Relaxed structures: Pn-3m SiC2N4(110) on Imma Ca3GeO(001)

1 cell of SiC2N4(110) on 1 of Ca3GeO(001), with [001] along [100]; the film is strained by +0.0% and +0.0% in the plane and +0.5% along its normal. The learned potential PET-MAD placed the film on the substrate, for up to three pairs of terminations. DFT then relaxed up to 6 Å on each side of the interface, with the rest of the substrate held and the rest of the film rigid, and the same atoms of each slab alone.

The strained slab of Pn-3m SiC2N4(110) alone (16 C, 32 N and 8 Si atoms), relaxed in r2SCAN+rVV10:
56
Lattice="6.6392 0 0 0 9.3867 0 0 0 32" pbc="T T F"
N 0.399 6.79 7.832
N 5.65 8.835 7.831
N 3.625 2.044 7.887
C 2.956 3.077 7.933
N 2.274 4.107 7.922
C 6.341 7.81 7.861
Si 4.493 0.624 8.545
Si 1.549 5.595 8.544
N 2.886 6.582 8.943
C 3.062 7.781 8.988
N 3.244 8.976 9.076
N 5.327 1.335 9.815
N 0.723 5.074 9.936
C 6.259 1.427 10.573
C 6.578 5.666 10.651
N 0.533 1.594 11.332
N 5.809 6.268 11.353
N 2.357 0.129 12.719
Si 1.469 1.566 12.723
N 2.357 3.006 12.73
C 3.142 3.917 12.727
N 3.943 4.811 12.715
Si 4.817 6.259 12.72
N 3.93 7.701 12.724
C 3.144 8.608 12.719
N 0.509 1.553 14.097
N 5.766 6.243 14.101
C 6.457 1.562 15.078
C 6.457 6.234 15.085
N 5.769 1.563 16.061
N 0.516 6.245 16.065
N 3.943 0.118 17.435
Si 4.817 1.565 17.44
N 3.93 3.007 17.443
C 3.144 3.915 17.439
N 2.357 4.823 17.439
Si 1.469 6.259 17.443
N 2.357 7.699 17.45
C 3.142 8.61 17.447
N 5.766 1.549 18.821
N 0.509 6.246 18.816
C 0.098 1.784 19.483
C 6.41 6.745 19.596
N 1.093 2.006 20.131
N 5.655 7.31 20.392
Si 4.435 6.64 21.285
N 4.355 5.022 21.355
C 3.522 4.122 21.591
Si 1.649 1.936 21.733
N 2.686 0.532 21.773
N 2.79 3.231 21.796
C 3.071 8.815 21.897
N 3.397 7.62 22.076
N 0.477 1.937 22.833
C 0.107 1.844 24.044
N 6.338 1.747 25.145
